Relaxed structures from a DFT study of the Al-terminated θ-CuAl2(110) / 11.5 Cl atoms per nm² / Al2-terminated θ-CuAl2(110) junction

They can include metastable forms and reference structures, such as a clean host or a free molecule. Learned potentials proposed many of the starting structures, and made any amorphous part.

One of the parted halves (Al33Cl4Cu17), relaxed in r2SCAN with the first 21 atoms held:
54
Lattice="8.357 0 0 -4.0471 7.3117 0 0 0 43" pbc="T T F"
Al 3.536 1.273 6.5
Al -0.599 3.71 6.5
Al 3.624 6.147 6.5
Cu 1.425 0.054 7.27
Cu -0.642 1.273 7.27
Cu 5.647 2.492 7.27
Cu 3.58 3.71 7.27
Cu 1.512 4.929 7.27
Cu -0.555 6.147 7.27
Al 5.603 0.054 8.041
Al 1.469 2.492 8.041
Al -2.666 4.929 8.041
Al 0 0 9.392
Al 2.85 0.109 9.392
Al 4.222 2.437 9.392
Al -1.285 2.546 9.392
Al 0.088 4.874 9.392
Al 2.937 4.983 9.392
Al 5.603 0.054 10.744
Al 1.469 2.492 10.744
Al -2.666 4.929 10.744
Cu 1.433 0.048 11.485
Cu -0.64 1.263 11.486
Cu 5.647 2.492 11.486
Cu 3.577 3.72 11.486
Cu 1.505 4.935 11.486
Cu -0.555 6.147 11.527
Al 3.54 1.278 12.257
Al -0.603 3.705 12.257
Al 3.624 6.147 12.256
Al 0.771 1.329 13.549
Al 2.166 3.653 13.549
Al 6.264 1.222 13.567
Al 5.031 3.761 13.567
Al -1.961 6.107 13.633
Al 0.851 6.187 13.633
Al 3.578 1.203 14.94
Al -0.64 3.78 14.94
Al 3.624 6.147 14.934
Cu 1.391 0.109 15.626
Cu 1.547 4.873 15.626
Cu -0.698 1.303 15.656
Cu 3.636 3.68 15.656
Cu -0.555 6.147 15.931
Al 1.469 2.491 16.148
Al 5.647 2.492 16.084
Al -2.787 5.078 16.486
Al 1.677 7.217 16.486
Al 2.377 0.006 17.784
Al 0.561 4.978 17.785
Cl -2.962 5.743 18.79
Cl 1.853 6.552 18.789
Cl 3.008 1.381 19.249
Cl -0.073 3.604 19.249

One of the parted halves (Al33Cl3Cu19), relaxed in r2SCAN with the first 27 atoms held:
55
Lattice="8.357 0 0 -4.0471 7.3117 0 0 0 43" pbc="T T F"
Cu 1.939 1.108 30.319
Cu -0.128 2.327 30.319
Cu 6.161 3.546 30.319
Cu 4.094 4.764 30.319
Cu 2.027 5.983 30.319
Cu -0.041 7.201 30.319
Al 6.118 1.108 31.089
Al 1.983 3.546 31.089
Al -2.152 5.983 31.089
Al 0.514 1.054 32.441
Al 3.364 1.163 32.441
Al 4.736 3.491 32.441
Al -0.771 3.6 32.441
Al 0.602 5.928 32.441
Al 3.451 6.037 32.441
Al 6.118 1.108 33.792
Al 1.983 3.546 33.792
Al -2.152 5.983 33.792
Cu 1.939 1.108 34.563
Cu -0.128 2.327 34.563
Cu 6.161 3.546 34.563
Cu 4.094 4.764 34.563
Cu 2.027 5.983 34.563
Cu -0.041 7.201 34.563
Al 4.05 2.327 35.333
Al -0.085 4.764 35.333
Al 4.138 7.201 35.333
Cl 0.84 1.854 22.233
Cl 3.919 3.873 22.709
Cl -0.944 5.609 22.958
Al 3.498 5.743 23.935
Al 0.359 0.842 24.039
Al 0.879 6.327 23.995
Cu 4.149 2.594 24.703
Al -2.159 6.014 25.191
Al 6.159 1.159 25.322
Al 1.988 3.543 25.677
Cu 1.948 1.094 26.007
Cu -0.135 2.324 26.064
Cu 6.161 3.577 26.082
Cu 2.046 5.964 26.127
Cu -0.012 7.276 26.059
Cu 4.142 4.793 26.159
Al -0.163 4.822 26.773
Al 4.147 7.218 26.919
Al 4.09 2.318 27.058
Al 1.289 2.337 28.21
Al 6.831 2.292 28.197
Al 5.525 4.854 28.238
Al -1.434 7.188 28.187
Al 1.384 7.251 28.218
Al 2.667 4.697 28.251
Al -0.089 4.776 29.509
Al 4.127 7.209 29.602
Al 4.049 2.325 29.657
